Relaxed structures: Fm-3m KBr(100) on Pnna GeAsSe(001)

5 cells of KBr(100) on 2 of GeAsSe(001), with [031] along [100]; the film is strained by −1.6% and −1.6% in the plane and +0.5% along its normal. The learned potential PET-MAD placed the film on the substrate, for up to three pairs of terminations. DFT then relaxed up to 6 Å on each side of the interface, with the rest of the substrate held and the rest of the film rigid, and the same atoms of each slab alone.

The interface (32 As, 30 Br, 32 Ge, 30 K and 32 Se atoms), relaxed in r2SCAN+rVV10:
156
Lattice="10.1823 0 0 0 10.1889 0 0 0 56" pbc="T T F"
Se 4.739 1.583 7.552
Se 9.83 1.583 7.552
Se 2.9 8.609 7.55
Se 7.992 8.609 7.55
As 2.148 4.232 7.828
As 7.239 4.232 7.828
As 0.402 5.965 7.827
As 5.493 5.965 7.827
Ge 3.823 0 9.035
Ge 8.914 0 9.035
Ge 1.03 2.556 9.226
Ge 6.122 2.556 9.226
Ge 1.521 7.64 9.228
Ge 6.612 7.64 9.228
Ge 3.821 5.096 9.431
Ge 8.912 5.096 9.431
As 2.145 0.879 10.627
As 7.237 0.879 10.627
As 0.406 9.315 10.632
As 5.497 9.315 10.632
Se 4.718 3.491 10.906
Se 9.809 3.491 10.906
Se 2.925 6.698 10.906
Se 8.016 6.698 10.906
Se 2.181 3.502 13.529
Se 7.272 3.502 13.529
Se 0.365 6.687 13.529
Se 5.456 6.687 13.529
As 4.691 0.873 13.764
As 9.783 0.873 13.764
As 2.945 9.316 13.764
As 8.037 9.316 13.764
Ge 1.273 5.094 15.015
Ge 6.364 5.094 15.015
Ge 3.595 2.547 15.191
Ge 8.687 2.547 15.191
Ge 4.041 7.642 15.191
Ge 9.133 7.642 15.191
Ge 1.273 0 15.366
Ge 6.364 0 15.366
As 4.691 4.222 16.617
As 9.783 4.222 16.617
As 2.945 5.967 16.617
As 8.037 5.967 16.617
Se 2.181 1.592 16.852
Se 7.272 1.592 16.852
Se 0.365 8.597 16.852
Se 5.456 8.597 16.852
Se 4.726 1.592 19.451
Se 9.818 1.592 19.451
Se 2.91 8.597 19.451
Se 8.002 8.597 19.451
As 2.146 4.222 19.686
As 7.237 4.222 19.686
As 0.4 5.967 19.686
As 5.491 5.967 19.686
Ge 3.818 0 20.937
Ge 8.909 0 20.937
Ge 1.05 2.547 21.112
Ge 6.141 2.547 21.112
Ge 1.496 7.642 21.112
Ge 6.587 7.642 21.112
Ge 3.818 5.094 21.288
Ge 8.909 5.094 21.288
As 2.146 0.873 22.539
As 7.237 0.873 22.539
As 0.4 9.316 22.539
As 5.491 9.316 22.539
Se 4.726 3.502 22.774
Se 9.818 3.502 22.774
Se 2.91 6.687 22.774
Se 8.002 6.687 22.774
Se 7.277 3.494 25.348
Se 0.384 6.691 25.439
Se 5.44 6.706 25.367
Se 2.17 3.494 25.459
As 4.643 0.875 25.642
As 8.077 9.321 25.625
As 9.826 0.871 25.686
As 2.905 9.314 25.704
Ge 6.36 5.092 26.818
Ge 1.275 5.1 26.933
Ge 8.673 2.563 27.037
Ge 3.589 2.54 27.112
Ge 4.06 7.635 27.068
Ge 9.133 7.645 27.081
Ge 6.366 0.003 27.182
Ge 1.267 0 27.35
As 4.735 4.232 28.476
As 9.743 4.23 28.492
As 2.983 5.959 28.506
As 7.995 5.96 28.459
Se 7.273 1.576 28.688
Se 5.473 8.628 28.707
Se 2.228 1.583 28.823
Se 0.298 8.593 28.803
K 4.299 0.849 31.941
Br 3.255 3.92 31.928
K 0.209 2.928 32.001
K 6.329 4.955 32.032
Br 9.4 6.012 31.952
K 2.259 7.005 32.019
K 8.361 9.072 31.965
Br 1.242 10.066 32.028
Br 7.336 1.937 32.142
Br 5.316 7.969 32.118
Br 4.291 0.88 35.255
K 7.348 1.894 35.348
Br 0.223 2.926 35.271
K 3.279 3.929 35.268
Br 6.33 4.956 35.286
K 9.383 5.979 35.277
Br 2.257 6.985 35.278
K 5.315 8.016 35.339
Br 8.373 9.03 35.262
K 1.241 10.052 35.301
K 4.297 0.877 38.57
Br 7.352 1.896 38.57
K 0.224 2.915 38.57
Br 3.279 3.933 38.57
K 6.334 4.952 38.57
Br 9.388 5.971 38.57
K 2.261 6.99 38.57
Br 5.316 8.009 38.57
K 8.37 9.028 38.57
Br 1.243 10.047 38.57
Br 4.297 0.877 41.859
K 7.352 1.896 41.859
Br 0.224 2.915 41.859
K 3.279 3.933 41.859
Br 6.334 4.952 41.859
K 9.388 5.971 41.859
Br 2.261 6.99 41.859
K 5.316 8.009 41.859
Br 8.37 9.028 41.859
K 1.243 10.047 41.859
K 4.307 0.876 45.147
Br 7.36 1.896 45.137
K 0.234 2.914 45.147
Br 3.287 3.934 45.137
K 6.344 4.952 45.147
Br 9.396 5.971 45.137
K 2.271 6.989 45.147
Br 5.324 8.009 45.137
K 8.38 9.027 45.147
Br 1.251 10.047 45.137
Br 4.301 0.882 48.437
K 7.357 1.901 48.408
Br 0.228 2.92 48.437
K 3.284 3.939 48.408
Br 6.338 4.957 48.437
K 9.393 5.977 48.408
Br 2.265 6.995 48.437
K 5.32 8.014 48.408
Br 8.374 9.033 48.437
K 1.247 10.052 48.408

The strained slab of Fm-3m KBr(100) alone (30 Br and 30 K atoms), relaxed in r2SCAN+rVV10:
60
Lattice="10.1823 0 0 0 10.1889 0 0 0 30.24" pbc="T T F"
K 4.308 0.89 6.934
Br 7.364 1.904 6.908
K 0.229 2.916 6.943
Br 3.29 3.942 6.897
K 6.345 4.965 6.92
Br 9.4 5.979 6.901
K 2.273 6.991 6.922
Br 5.327 8.022 6.897
K 8.382 9.032 6.93
Br 1.256 10.055 6.91
Br 4.303 0.876 10.204
K 7.358 1.889 10.191
Br 0.23 2.913 10.211
K 3.285 3.936 10.19
Br 6.341 4.95 10.198
K 9.395 5.969 10.186
Br 2.268 6.992 10.196
K 5.325 8.005 10.19
Br 8.375 9.025 10.196
K 1.253 10.044 10.193
K 4.301 0.873 13.477
Br 7.355 1.892 13.477
K 0.228 2.911 13.477
Br 3.282 3.93 13.477
K 6.337 4.949 13.477
Br 9.392 5.968 13.477
K 2.264 6.986 13.477
Br 5.319 8.005 13.477
K 8.374 9.024 13.477
Br 1.246 10.043 13.477
Br 4.301 0.873 16.766
K 7.355 1.892 16.766
Br 0.228 2.911 16.766
K 3.282 3.93 16.766
Br 6.337 4.949 16.766
K 9.392 5.968 16.766
Br 2.264 6.986 16.766
K 5.319 8.005 16.766
Br 8.374 9.024 16.766
K 1.246 10.043 16.766
Br 7.363 1.892 20.043
Br 3.291 3.93 20.043
Br 9.4 5.968 20.043
Br 5.327 8.005 20.043
Br 1.254 10.043 20.043
K 4.311 0.872 20.053
K 0.238 2.91 20.053
K 6.347 4.948 20.053
K 2.274 6.986 20.053
K 8.384 9.023 20.053
Br 4.304 0.878 23.343
K 7.36 1.897 23.314
Br 0.232 2.916 23.343
K 3.287 3.935 23.314
Br 6.341 4.953 23.343
K 9.397 5.973 23.314
Br 2.268 6.991 23.343
K 5.324 8.011 23.314
Br 8.378 9.029 23.343
K 1.251 10.048 23.314
